Relaxed structures from a DFT study of the ligand transfer F* + HCl → Cl* + HF, which hands Cl to a top Al atom (originally bonded to 2 O and 2 F) on fluorinated α-Al2O3(0001), with 10.2 F per nm²

They can include metastable forms and reference structures, such as a clean host or a free molecule. Learned potentials proposed many of the starting structures, and made any amorphous part.

A slab (Al56F28O70), relaxed in r2SCAN+rVV10 with the first 42 atoms held:
154
Lattice="12.5758 0 0 -6.2879 10.891 0 0 0 25" pbc="T T F"
F 8.126 1.446 6.001
F 3.639 3.002 6.001
F -0.848 4.56 6
F 7.23 6.113 6.001
F 2.74 7.672 6
F -1.755 9.225 6
F 6.331 10.783 6
Al 0.031 0.167 7.603
Al 8.114 1.724 7.604
Al 3.624 3.28 7.603
Al -0.867 4.836 7.604
Al 7.217 6.391 7.604
Al 2.726 7.947 7.604
Al -1.766 9.503 7.603
F 8.436 0.029 8.319
F 3.944 1.584 8.319
F -0.547 3.14 8.318
F 7.538 4.697 8.318
F 3.046 6.253 8.318
F -1.445 7.808 8.318
F 6.639 9.364 8.318
O 11.106 0.622 8.385
O 1.325 1.072 8.357
O 6.614 2.178 8.385
O 9.409 2.628 8.357
O 2.123 3.734 8.385
O 4.918 4.184 8.357
O -2.368 5.29 8.385
O 0.427 5.74 8.357
O 5.716 6.846 8.385
O -4.065 7.295 8.357
O 1.225 8.402 8.385
O 4.02 8.852 8.357
O -3.267 9.957 8.384
O -0.472 10.407 8.357
Al 5.508 1.033 9.221
Al 1.017 2.589 9.221
Al 9.102 4.145 9.221
Al 4.61 5.701 9.221
Al 0.118 7.257 9.221
Al -4.372 8.813 9.221
Al 3.712 10.369 9.221
Al 2.663 0.47 9.542
Al 10.747 2.025 9.542
Al 6.256 3.581 9.543
Al 1.764 5.138 9.543
Al -2.727 6.693 9.542
Al 5.357 8.249 9.543
Al 0.866 9.805 9.543
O 4.289 0.11 10.467
O 6.813 0.526 10.488
O 9.61 0.9 10.467
O -0.203 1.666 10.467
O 2.322 2.082 10.487
O 5.118 2.456 10.467
O 7.882 3.222 10.468
O 10.406 3.638 10.488
O 0.627 4.012 10.467
O 3.391 4.778 10.468
O 5.915 5.193 10.488
O 8.712 5.567 10.467
O -1.101 6.334 10.468
O 1.424 6.749 10.488
O 4.22 7.123 10.467
O 6.984 7.889 10.468
O -3.068 8.305 10.488
O -0.271 8.679 10.467
O 2.492 9.445 10.468
O 5.017 9.861 10.488
O -4.762 10.235 10.467
Al 0.015 0.01 11.295
Al 8.099 1.566 11.296
Al 3.608 3.121 11.296
Al -0.884 4.678 11.296
Al 7.202 6.233 11.296
Al 2.709 7.789 11.295
Al -1.782 9.345 11.296
Al 5.376 1.03 11.821
Al 0.884 2.586 11.82
Al 8.969 4.142 11.821
Al 4.478 5.698 11.821
Al -0.015 7.254 11.821
Al -4.506 8.81 11.821
Al 3.579 10.366 11.821
O 11.152 0.515 12.628
O 1.102 0.93 12.648
O 6.661 2.071 12.628
O 9.186 2.486 12.649
O 2.17 3.627 12.628
O 4.695 4.042 12.649
O -2.321 5.183 12.629
O 0.204 5.597 12.649
O 5.763 6.739 12.63
O 8.288 7.154 12.65
O 1.272 8.294 12.628
O 3.797 8.709 12.649
O -3.22 9.85 12.629
O -0.695 10.264 12.649
O 8.355 0.139 12.651
O 3.864 1.695 12.651
O -0.627 3.251 12.651
O 7.458 4.807 12.652
O 2.966 6.363 12.651
O -1.526 7.918 12.652
O 6.559 9.475 12.651
Al 2.727 0.57 13.58
Al 10.812 2.127 13.579
Al 6.321 3.683 13.58
Al 1.83 5.237 13.578
Al -2.663 6.793 13.582
Al 5.423 8.35 13.58
Al 0.93 9.904 13.58
Al 12.457 0.007 13.889
Al 7.967 1.562 13.89
Al 3.475 3.117 13.89
Al -1.015 4.674 13.891
Al 7.068 6.23 13.891
Al 2.578 7.785 13.889
Al -1.915 9.341 13.89
O 6.857 0.421 14.732
O 2.366 1.977 14.733
O 10.451 3.534 14.732
O 5.959 5.089 14.735
O 1.468 6.644 14.731
O -3.024 8.201 14.735
O 5.061 9.757 14.734
F 9.532 1.012 14.802
O -0.423 1.523 14.76
F 5.041 2.569 14.803
O 7.661 3.078 14.76
F 0.55 4.124 14.802
O 3.17 4.634 14.759
F 8.636 5.681 14.805
O -1.32 6.19 14.763
F 4.143 7.236 14.802
O 6.764 7.747 14.762
F -0.347 8.793 14.801
O 2.272 9.301 14.76
F -4.839 10.349 14.795
O -2.22 10.857 14.762
Al 5.359 0.874 15.518
Al 0.867 2.43 15.518
Al 8.952 3.983 15.518
Al 4.458 5.541 15.518
Al -0.028 7.097 15.518
Al -4.523 8.658 15.517
Al 3.561 10.209 15.518
F 5.346 1.15 17.121
F 0.849 2.707 17.121
F 8.936 4.252 17.122
F 4.436 5.819 17.12
F -0.041 7.376 17.12
F -4.543 8.953 17.117
F 3.539 10.486 17.121

A slab (Al56ClF28HO70), relaxed in r2SCAN+rVV10 with the first 42 atoms held:
156
Lattice="12.5758 0 0 -6.2879 10.891 0 0 0 25" pbc="T T F"
F 8.126 1.446 6.001
F 3.639 3.002 6.001
F -0.848 4.56 6
F 7.23 6.113 6.001
F 2.74 7.672 6
F -1.755 9.225 6
F 6.331 10.783 6
Al 0.031 0.167 7.603
Al 8.114 1.724 7.604
Al 3.624 3.28 7.603
Al -0.867 4.836 7.604
Al 7.217 6.391 7.604
Al 2.726 7.947 7.604
Al -1.766 9.503 7.603
F 8.436 0.029 8.319
F 3.944 1.584 8.319
F -0.547 3.14 8.318
F 7.538 4.697 8.318
F 3.046 6.253 8.318
F -1.445 7.808 8.318
F 6.639 9.364 8.318
O 11.106 0.622 8.385
O 1.325 1.072 8.357
O 6.614 2.178 8.385
O 9.409 2.628 8.357
O 2.123 3.734 8.385
O 4.918 4.184 8.357
O -2.368 5.29 8.385
O 0.427 5.74 8.357
O 5.716 6.846 8.385
O -4.065 7.295 8.357
O 1.225 8.402 8.385
O 4.02 8.852 8.357
O -3.267 9.957 8.384
O -0.472 10.407 8.357
Al 5.508 1.033 9.221
Al 1.017 2.589 9.221
Al 9.102 4.145 9.221
Al 4.61 5.701 9.221
Al 0.118 7.257 9.221
Al -4.372 8.813 9.221
Al 3.712 10.369 9.221
Al 2.663 0.471 9.543
Al 10.745 2.025 9.545
Al 6.256 3.581 9.543
Al 1.765 5.137 9.54
Al -2.728 6.692 9.543
Al 5.359 8.25 9.542
Al 0.866 9.806 9.543
O 4.29 0.106 10.468
O 6.814 0.522 10.488
O 9.608 0.899 10.471
O -0.203 1.665 10.469
O 2.321 2.083 10.484
O 5.12 2.454 10.463
O 7.883 3.223 10.467
O 10.406 3.636 10.487
O 0.626 4.013 10.466
O 3.388 4.782 10.459
O 5.917 5.197 10.482
O 8.712 5.568 10.469
O -1.101 6.333 10.468
O 1.422 6.751 10.489
O 4.221 7.126 10.466
O 6.985 7.89 10.468
O -3.066 8.306 10.49
O -0.27 8.679 10.469
O 2.492 9.445 10.47
O 5.017 9.861 10.488
O -4.761 10.235 10.469
Al 0.015 0.01 11.297
Al 8.094 1.568 11.304
Al 3.61 3.125 11.292
Al -0.885 4.675 11.291
Al 7.2 6.231 11.297
Al 2.71 7.79 11.292
Al -1.779 9.345 11.296
Al 5.376 1.032 11.825
Al 0.889 2.583 11.82
Al 8.961 4.138 11.826
Al 4.48 5.701 11.814
Al -0.012 7.254 11.817
Al -4.504 8.811 11.821
Al 3.578 10.367 11.822
O 11.154 0.512 12.631
O 3.855 1.691 12.629
O 6.676 2.062 12.619
O -0.625 3.248 12.649
O 2.171 3.624 12.626
O 4.691 4.055 12.621
O -2.322 5.18 12.628
O 2.966 6.366 12.644
O 5.765 6.741 12.627
O 8.29 7.154 12.65
O 1.27 8.294 12.635
O -3.218 9.852 12.639
O 8.357 0.136 12.666
O 1.104 0.927 12.652
O 9.189 2.483 12.652
O 7.45 4.803 12.658
O 0.204 5.598 12.653
O -1.523 7.917 12.655
O 3.797 8.711 12.651
O 6.561 9.474 12.654
O -0.694 10.265 12.659
Al 2.742 0.58 13.586
Al 10.81 2.121 13.578
Al 6.296 3.665 13.602
Al 1.842 5.227 13.566
Al -2.667 6.792 13.573
Al 5.426 8.347 13.582
Al 0.932 9.91 13.588
Al 12.464 0.006 13.89
Al 7.953 1.562 13.905
Al 3.499 3.114 13.886
Al -1.014 4.662 13.88
Al 7.065 6.223 13.889
Al 2.589 7.785 13.882
Al -1.916 9.352 13.891
F 5.081 2.606 14.648
O 2.375 1.981 14.73
O 10.458 3.529 14.733
O 5.96 5.098 14.744
O 1.486 6.635 14.733
O -3.011 8.197 14.739
O 5.064 9.756 14.737
O 6.855 0.418 14.771
F 9.534 1.008 14.813
O -0.42 1.521 14.762
O 7.672 3.082 14.766
F 0.552 4.126 14.804
O 3.171 4.632 14.753
F 8.641 5.685 14.801
O -1.327 6.174 14.765
F 4.148 7.236 14.795
O 6.769 7.745 14.761
F -0.343 8.772 14.802
O 2.268 9.29 14.771
F -4.839 10.345 14.815
O -2.207 10.861 14.787
Al 0.876 2.43 15.509
Al 8.959 3.988 15.513
Al 4.458 5.531 15.523
Al -0.023 7.081 15.453
Al -4.516 8.652 15.513
Al 3.562 10.206 15.513
Al 5.377 0.778 15.679
F 5.179 1.831 16.937
F 0.845 2.694 17.117
F 8.975 4.28 17.116
F 4.39 5.856 17.118
F -0.043 7.402 17.08
F -4.499 8.9 17.124
F 3.519 10.453 17.124
H -0.377 8.916 17.438
Cl -0.678 10.183 17.663

A slab (Al56ClF28HO70), relaxed in r2SCAN+rVV10 with the first 42 atoms held:
156
Lattice="12.5758 0 0 -6.2879 10.891 0 0 0 25" pbc="T T F"
F 8.126 1.446 6.001
F 3.639 3.002 6.001
F -0.848 4.56 6
F 7.23 6.113 6.001
F 2.74 7.672 6
F -1.755 9.225 6
F 6.331 10.783 6
Al 0.031 0.167 7.603
Al 8.114 1.724 7.604
Al 3.624 3.28 7.603
Al -0.867 4.836 7.604
Al 7.217 6.391 7.604
Al 2.726 7.947 7.604
Al -1.766 9.503 7.603
F 8.436 0.029 8.319
F 3.944 1.584 8.319
F -0.547 3.14 8.318
F 7.538 4.697 8.318
F 3.046 6.253 8.318
F -1.445 7.808 8.318
F 6.639 9.364 8.318
O 11.106 0.622 8.385
O 1.325 1.072 8.357
O 6.614 2.178 8.385
O 9.409 2.628 8.357
O 2.123 3.734 8.385
O 4.918 4.184 8.357
O -2.368 5.29 8.385
O 0.427 5.74 8.357
O 5.716 6.846 8.385
O -4.065 7.295 8.357
O 1.225 8.402 8.385
O 4.02 8.852 8.357
O -3.267 9.957 8.384
O -0.472 10.407 8.357
Al 5.508 1.033 9.221
Al 1.017 2.589 9.221
Al 9.102 4.145 9.221
Al 4.61 5.701 9.221
Al 0.118 7.257 9.221
Al -4.372 8.813 9.221
Al 3.712 10.369 9.221
Al 2.663 0.471 9.542
Al 10.744 2.025 9.544
Al 6.256 3.581 9.543
Al 1.764 5.137 9.541
Al -2.728 6.692 9.543
Al 5.359 8.249 9.542
Al 0.866 9.806 9.542
O 4.29 0.107 10.468
O 6.814 0.523 10.49
O 9.607 0.899 10.472
O -0.204 1.665 10.468
O 2.32 2.083 10.484
O 5.12 2.455 10.463
O 7.882 3.222 10.47
O 10.405 3.636 10.488
O 0.626 4.012 10.466
O 3.389 4.781 10.461
O 5.917 5.197 10.486
O 8.712 5.568 10.469
O -1.101 6.334 10.467
O 1.423 6.75 10.487
O 4.223 7.125 10.467
O 6.985 7.89 10.47
O -3.068 8.306 10.49
O -0.269 8.679 10.466
O 2.493 9.446 10.469
O 5.018 9.861 10.488
O -4.762 10.235 10.469
Al 0.014 0.01 11.293
Al 8.095 1.567 11.307
Al 3.609 3.125 11.289
Al -0.886 4.677 11.293
Al 7.202 6.232 11.299
Al 2.711 7.789 11.292
Al -1.779 9.343 11.294
Al 5.376 1.031 11.823
Al 0.884 2.587 11.819
Al 8.962 4.138 11.826
Al 4.482 5.7 11.817
Al -0.01 7.253 11.819
Al -4.503 8.811 11.82
Al 3.574 10.366 11.823
O 11.15 0.513 12.63
O 1.1 0.929 12.649
O 3.855 1.697 12.625
O 6.668 2.061 12.628
O 2.169 3.628 12.625
O 4.692 4.051 12.631
O -2.322 5.181 12.626
O 0.204 5.595 12.646
O 2.97 6.364 12.642
O 5.767 6.743 12.635
O -1.521 7.922 12.646
O 1.274 8.294 12.627
O -3.219 9.854 12.636
O 8.353 0.135 12.668
O 9.186 2.481 12.653
O -0.627 3.25 12.652
O 7.452 4.803 12.658
O 8.289 7.156 12.655
O 3.799 8.711 12.65
O 6.562 9.472 12.659
O -0.693 10.265 12.657
Al 2.737 0.584 13.568
Al 10.806 2.126 13.578
Al 6.302 3.666 13.6
Al 1.837 5.235 13.568
Al -2.653 6.795 13.569
Al 5.42 8.347 13.582
Al 0.93 9.899 13.594
Al 12.455 0.009 13.885
Al 7.949 1.552 13.911
Al 3.488 3.119 13.882
Al -1.016 4.67 13.887
Al 7.07 6.223 13.894
Al 2.583 7.781 13.882
Al -1.901 9.358 13.891
O 2.368 1.981 14.724
F 5.057 2.584 14.689
O 10.451 3.532 14.734
O 5.96 5.094 14.741
O 1.479 6.636 14.718
O -3.004 8.204 14.726
O 5.067 9.755 14.739
O 6.847 0.402 14.772
F 9.528 1.004 14.822
O -0.427 1.522 14.76
O 7.666 3.078 14.764
F 0.546 4.123 14.813
O 3.171 4.632 14.757
F 8.637 5.686 14.805
O -1.322 6.187 14.755
F 4.152 7.236 14.793
O 6.771 7.744 14.783
F -0.336 8.764 14.8
O 2.273 9.289 14.767
F -4.847 10.35 14.815
O -2.218 10.88 14.766
Al 0.869 2.431 15.507
Al 8.951 3.989 15.515
Al 4.458 5.534 15.522
Al -0.016 7.069 15.51
Al -4.504 8.667 15.477
Al 3.562 10.198 15.518
Al 5.364 0.829 15.634
F 5.483 1.764 16.981
F 0.864 2.648 17.121
F 8.956 4.283 17.117
F 4.433 5.857 17.117
F 0.036 7.191 17.133
F -4.302 9.012 17.08
F 3.541 10.421 17.132
H -2.594 9.584 17.434
Cl -1.335 9.892 17.584

A slab (Al56ClF28HO70), relaxed in r2SCAN+rVV10 with the first 42 atoms held:
156
Lattice="12.5758 0 0 -6.2879 10.891 0 0 0 25" pbc="T T F"
F 8.126 1.446 6.001
F 3.639 3.002 6.001
F -0.848 4.56 6
F 7.23 6.113 6.001
F 2.74 7.672 6
F -1.755 9.225 6
F 6.331 10.783 6
Al 0.031 0.167 7.603
Al 8.114 1.724 7.604
Al 3.624 3.28 7.603
Al -0.867 4.836 7.604
Al 7.217 6.391 7.604
Al 2.726 7.947 7.604
Al -1.766 9.503 7.603
F 8.436 0.029 8.319
F 3.944 1.584 8.319
F -0.547 3.14 8.318
F 7.538 4.697 8.318
F 3.046 6.253 8.318
F -1.445 7.808 8.318
F 6.639 9.364 8.318
O 11.106 0.622 8.385
O 1.325 1.072 8.357
O 6.614 2.178 8.385
O 9.409 2.628 8.357
O 2.123 3.734 8.385
O 4.918 4.184 8.357
O -2.368 5.29 8.385
O 0.427 5.74 8.357
O 5.716 6.846 8.385
O -4.065 7.295 8.357
O 1.225 8.402 8.385
O 4.02 8.852 8.357
O -3.267 9.957 8.384
O -0.472 10.407 8.357
Al 5.508 1.033 9.221
Al 1.017 2.589 9.221
Al 9.102 4.145 9.221
Al 4.61 5.701 9.221
Al 0.118 7.257 9.221
Al -4.372 8.813 9.221
Al 3.712 10.369 9.221
Al 2.663 0.47 9.543
Al 10.745 2.025 9.544
Al 6.256 3.582 9.542
Al 1.764 5.138 9.541
Al -2.728 6.693 9.543
Al 5.358 8.25 9.542
Al 0.866 9.806 9.543
O 4.29 0.106 10.469
O 6.814 0.523 10.488
O 9.608 0.899 10.471
O -0.203 1.665 10.469
O 2.32 2.083 10.484
O 5.12 2.454 10.463
O 7.883 3.222 10.467
O 10.406 3.637 10.487
O 0.626 4.012 10.465
O 3.389 4.781 10.461
O 5.917 5.196 10.484
O 8.712 5.568 10.468
O -1.101 6.334 10.468
O 1.423 6.75 10.488
O 4.221 7.125 10.466
O 6.985 7.89 10.469
O -3.067 8.306 10.491
O -0.27 8.68 10.469
O 2.492 9.445 10.47
O 5.017 9.861 10.489
O -4.761 10.235 10.469
Al 0.015 0.009 11.296
Al 8.095 1.567 11.301
Al 3.609 3.124 11.289
Al -0.885 4.677 11.292
Al 7.201 6.233 11.297
Al 2.71 7.79 11.294
Al -1.78 9.344 11.299
Al 5.376 1.031 11.823
Al 0.886 2.584 11.819
Al 8.963 4.14 11.823
Al 4.48 5.7 11.815
Al -0.012 7.255 11.82
Al -4.504 8.811 11.822
Al 3.576 10.367 11.823
O 11.152 0.513 12.632
O 3.855 1.692 12.63
O 6.672 2.064 12.62
O 2.17 3.626 12.625
O 4.692 4.05 12.627
O -2.322 5.181 12.626
O 0.204 5.596 12.648
O 2.968 6.365 12.644
O 5.765 6.741 12.629
O 1.272 8.296 12.632
O -3.217 9.852 12.639
O 8.355 0.137 12.665
O 1.102 0.929 12.651
O 9.189 2.483 12.651
O -0.626 3.249 12.65
O 7.453 4.803 12.656
O 8.29 7.153 12.652
O -1.523 7.921 12.653
O 3.798 8.711 12.652
O 6.561 9.474 12.655
O -0.693 10.267 12.663
Al 2.736 0.577 13.58
Al 10.812 2.124 13.578
Al 6.303 3.669 13.592
Al 1.838 5.233 13.568
Al -2.661 6.795 13.575
Al 5.424 8.348 13.582
Al 0.93 9.907 13.593
Al 12.461 0.006 13.89
Al 7.959 1.562 13.899
Al 3.49 3.116 13.88
Al -1.015 4.667 13.883
Al 7.067 6.224 13.89
Al 2.582 7.785 13.885
Al -1.911 9.35 13.899
O 2.374 1.98 14.729
F 5.074 2.583 14.674
O 10.455 3.531 14.734
O 5.959 5.092 14.738
O 1.48 6.636 14.724
O -3.015 8.201 14.739
O 5.064 9.757 14.739
O 6.856 0.426 14.768
F 9.533 1.011 14.812
O -0.421 1.522 14.763
O 7.667 3.08 14.763
F 0.549 4.124 14.807
O 3.172 4.63 14.754
F 8.637 5.683 14.806
O -1.326 6.181 14.756
F 4.146 7.235 14.8
O 6.767 7.744 14.765
F -0.342 8.771 14.808
O 2.269 9.295 14.769
F -4.838 10.348 14.81
O -2.212 10.868 14.781
Al 0.874 2.431 15.509
Al 8.955 3.988 15.512
Al 4.458 5.533 15.519
Al -0.022 7.069 15.495
Al -4.518 8.654 15.513
Al 3.561 10.208 15.515
Al 5.366 0.835 15.619
F 5.194 1.784 16.973
F 0.863 2.679 17.119
F 8.947 4.253 17.12
F 4.425 5.825 17.121
F -0.019 7.275 17.113
F -4.51 8.934 17.12
F 3.519 10.467 17.124
Cl -0.68 9.993 17.591
H 5.319 0.18 18.242

A slab (Al56ClF27O70), relaxed in r2SCAN+rVV10 with the first 42 atoms held:
154
Lattice="12.5758 0 0 -6.2879 10.891 0 0 0 25" pbc="T T F"
F 8.126 1.446 6.001
F 3.639 3.002 6.001
F -0.848 4.56 6
F 7.23 6.113 6.001
F 2.74 7.672 6
F -1.755 9.225 6
F 6.331 10.783 6
Al 0.031 0.167 7.603
Al 8.114 1.724 7.604
Al 3.624 3.28 7.603
Al -0.867 4.836 7.604
Al 7.217 6.391 7.604
Al 2.726 7.947 7.604
Al -1.766 9.503 7.603
F 8.436 0.029 8.319
F 3.944 1.584 8.319
F -0.547 3.14 8.318
F 7.538 4.697 8.318
F 3.046 6.253 8.318
F -1.445 7.808 8.318
F 6.639 9.364 8.318
O 11.106 0.622 8.385
O 1.325 1.072 8.357
O 6.614 2.178 8.385
O 9.409 2.628 8.357
O 2.123 3.734 8.385
O 4.918 4.184 8.357
O -2.368 5.29 8.385
O 0.427 5.74 8.357
O 5.716 6.846 8.385
O -4.065 7.295 8.357
O 1.225 8.402 8.385
O 4.02 8.852 8.357
O -3.267 9.957 8.384
O -0.472 10.407 8.357
Al 5.508 1.033 9.221
Al 1.017 2.589 9.221
Al 9.102 4.145 9.221
Al 4.61 5.701 9.221
Al 0.118 7.257 9.221
Al -4.372 8.813 9.221
Al 3.712 10.369 9.221
Al 2.662 0.47 9.542
Al 10.747 2.026 9.542
Al 6.256 3.581 9.543
Al 1.764 5.138 9.543
Al -2.727 6.693 9.543
Al 5.357 8.249 9.543
Al 0.866 9.805 9.543
O 4.289 0.11 10.467
O 6.813 0.526 10.487
O 9.61 0.9 10.467
O -0.203 1.666 10.468
O 2.321 2.082 10.487
O 5.118 2.456 10.466
O 7.882 3.222 10.467
O 10.406 3.638 10.488
O 0.627 4.012 10.467
O 3.39 4.778 10.468
O 5.915 5.194 10.488
O 8.712 5.567 10.467
O -1.101 6.333 10.468
O 1.424 6.749 10.488
O 4.22 7.123 10.467
O 6.984 7.889 10.468
O -3.068 8.305 10.488
O -0.271 8.679 10.467
O 2.492 9.445 10.468
O 5.017 9.861 10.488
O -4.763 10.235 10.467
Al 0.015 0.01 11.296
Al 8.099 1.566 11.295
Al 3.608 3.122 11.295
Al -0.884 4.677 11.296
Al 7.201 6.233 11.296
Al 2.71 7.789 11.296
Al -1.782 9.345 11.295
Al 5.375 1.03 11.821
Al 0.885 2.586 11.82
Al 8.969 4.142 11.821
Al 4.477 5.698 11.821
Al -0.014 7.254 11.821
Al -4.506 8.81 11.821
Al 3.579 10.366 11.821
O 11.153 0.515 12.629
O 1.102 0.93 12.649
O 3.863 1.696 12.648
O 6.663 2.071 12.626
O 9.187 2.486 12.648
O 2.17 3.627 12.628
O 4.695 4.042 12.648
O -2.321 5.183 12.629
O 0.204 5.597 12.649
O 5.763 6.738 12.629
O 8.288 7.153 12.65
O 1.272 8.294 12.629
O 3.797 8.709 12.65
O -3.22 9.85 12.628
O -0.695 10.264 12.647
O 8.356 0.139 12.651
O -0.627 3.251 12.652
O 7.457 4.807 12.651
O 2.966 6.363 12.652
O -1.525 7.919 12.651
O 6.559 9.475 12.652
Al 2.729 0.571 13.579
Al 10.812 2.127 13.58
Al 6.32 3.681 13.58
Al 1.83 5.237 13.58
Al -2.662 6.794 13.58
Al 5.422 8.349 13.582
Al 0.93 9.906 13.579
Al 12.458 0.006 13.89
Al 7.966 1.562 13.889
Al 3.477 3.117 13.889
Al -1.016 4.674 13.89
Al 7.069 6.229 13.89
Al 2.577 7.786 13.89
Al -1.913 9.343 13.889
O 6.854 0.422 14.73
O 2.367 1.977 14.732
O 10.451 3.534 14.734
O 5.96 5.088 14.734
O 1.469 6.645 14.734
O -3.022 8.202 14.734
O 5.061 9.757 14.735
F 9.531 1.014 14.803
O -0.423 1.522 14.761
F 5.044 2.566 14.794
O 7.661 3.078 14.76
F 0.55 4.125 14.804
O 3.17 4.633 14.761
F 8.635 5.681 14.804
O -1.321 6.19 14.762
F 4.144 7.236 14.804
O 6.763 7.746 14.762
F -0.348 8.793 14.802
O 2.271 9.302 14.761
F -4.838 10.349 14.803
O -2.217 10.86 14.757
Al 5.36 0.867 15.537
Al 0.869 2.429 15.517
Al 8.951 3.985 15.518
Al 4.461 5.539 15.518
Al -0.031 7.098 15.517
Al -4.521 8.653 15.517
Al 3.561 10.211 15.517
F 0.854 2.7 17.121
F 8.932 4.254 17.122
F 4.444 5.806 17.123
F -0.048 7.371 17.121
F -4.536 8.926 17.121
F 3.541 10.486 17.121
Cl 5.344 1.171 17.573

A slab (Al56ClF28HO70), relaxed in r2SCAN+rVV10 with the first 42 atoms held:
156
Lattice="12.5758 0 0 -6.2879 10.891 0 0 0 27.5" pbc="T T F"
F 8.126 1.446 6.001
F 3.639 3.002 6.001
F -0.848 4.56 6
F 7.23 6.113 6.001
F 2.74 7.672 6
F -1.755 9.225 6
F 6.331 10.783 6
Al 0.031 0.167 7.603
Al 8.114 1.724 7.604
Al 3.624 3.28 7.603
Al -0.867 4.836 7.604
Al 7.217 6.391 7.604
Al 2.726 7.947 7.604
Al -1.766 9.503 7.603
F 8.436 0.029 8.319
F 3.944 1.584 8.319
F -0.547 3.14 8.318
F 7.538 4.697 8.318
F 3.046 6.253 8.318
F -1.445 7.808 8.318
F 6.639 9.364 8.318
O 11.106 0.622 8.385
O 1.325 1.072 8.357
O 6.614 2.178 8.385
O 9.409 2.628 8.357
O 2.123 3.734 8.385
O 4.918 4.184 8.357
O -2.368 5.29 8.385
O 0.427 5.74 8.357
O 5.716 6.846 8.385
O -4.065 7.295 8.357
O 1.225 8.402 8.385
O 4.02 8.852 8.357
O -3.267 9.957 8.384
O -0.472 10.407 8.357
Al 5.508 1.033 9.221
Al 1.017 2.589 9.221
Al 9.102 4.145 9.221
Al 4.61 5.701 9.221
Al 0.118 7.257 9.221
Al -4.372 8.813 9.221
Al 3.712 10.369 9.221
Al 2.661 0.469 9.543
Al 10.749 2.026 9.541
Al 6.256 3.583 9.543
Al 1.765 5.138 9.543
Al -2.729 6.692 9.545
Al 5.358 8.249 9.543
Al 0.867 9.805 9.54
O 4.289 0.11 10.468
O 6.811 0.527 10.488
O 9.611 0.903 10.466
O -0.201 1.667 10.468
O 2.323 2.083 10.49
O 5.12 2.455 10.469
O 7.882 3.221 10.47
O 10.407 3.638 10.488
O 0.629 4.011 10.47
O 3.392 4.774 10.468
O 5.916 5.189 10.488
O 8.71 5.566 10.471
O -1.101 6.332 10.469
O 1.422 6.751 10.484
O 4.222 7.122 10.463
O 6.985 7.89 10.467
O -3.068 8.304 10.487
O -0.271 8.68 10.466
O 2.489 9.45 10.459
O 5.019 9.865 10.482
O -4.762 10.235 10.469
Al 0.014 0.008 11.297
Al 8.1 1.566 11.292
Al 3.61 3.122 11.296
Al -0.883 4.677 11.297
Al 7.196 6.235 11.303
Al 2.712 7.793 11.291
Al -1.783 9.343 11.291
Al 5.378 1.03 11.817
Al 0.885 2.588 11.821
Al 8.967 4.144 11.822
Al 4.477 5.7 11.825
Al -0.009 7.25 11.82
Al -4.513 8.806 11.826
Al 3.582 10.368 11.814
O 8.356 0.142 12.645
O 11.155 0.519 12.627
O 1.104 0.93 12.649
O 6.66 2.069 12.636
O 2.171 3.629 12.638
O -2.321 5.18 12.632
O 2.956 6.358 12.629
O 5.777 6.729 12.617
O -1.524 7.916 12.65
O 1.273 8.292 12.626
O 3.792 8.723 12.62
O -3.22 9.848 12.628
O 3.867 1.694 12.655
O 9.187 2.488 12.652
O -0.625 3.251 12.655
O 4.696 4.041 12.659
O 7.458 4.803 12.666
O 0.205 5.595 12.653
O 8.291 7.15 12.652
O 6.552 9.47 12.657
O -0.693 10.266 12.653
Al 2.723 0.569 13.572
Al 10.815 2.124 13.583
Al 6.322 3.686 13.588
Al 1.843 5.247 13.587
Al -2.664 6.79 13.578
Al 5.398 8.332 13.6
Al 0.944 9.895 13.567
Al 12.456 0 13.889
Al 7.978 1.561 13.882
Al 3.474 3.129 13.891
Al -1.011 4.674 13.891
Al 7.054 6.229 13.904
Al 2.601 7.782 13.886
Al -1.913 9.33 13.881
F 4.183 7.274 14.647
O 6.876 0.41 14.735
O 2.379 1.974 14.737
O 10.454 3.533 14.739
O 1.477 6.648 14.731
O -3.017 8.197 14.734
O 5.064 9.765 14.741
F 9.538 1.012 14.797
O -0.416 1.522 14.762
F 5.047 2.548 14.801
O 7.657 3.066 14.771
F 0.552 4.123 14.815
O 3.183 4.637 14.787
O 5.956 5.085 14.771
F 8.634 5.676 14.812
O -1.318 6.189 14.764
O 6.772 7.748 14.764
F -0.347 8.794 14.802
O 2.275 9.3 14.754
F -4.833 10.351 14.802
O -2.225 10.842 14.765
Al 5.366 0.857 15.453
Al 0.875 2.429 15.511
Al 8.95 3.984 15.513
Al -0.022 7.1 15.509
Al -4.518 8.654 15.513
Al 3.564 10.197 15.523
Al 4.479 5.445 15.679
F 4.283 6.499 16.936
F 5.341 1.181 17.08
F 0.897 2.68 17.122
F 8.898 4.233 17.123
F -0.05 7.38 17.114
F -4.512 8.929 17.119
F 3.519 10.517 17.119
H 5.01 2.694 17.439
Cl 4.711 3.961 17.664
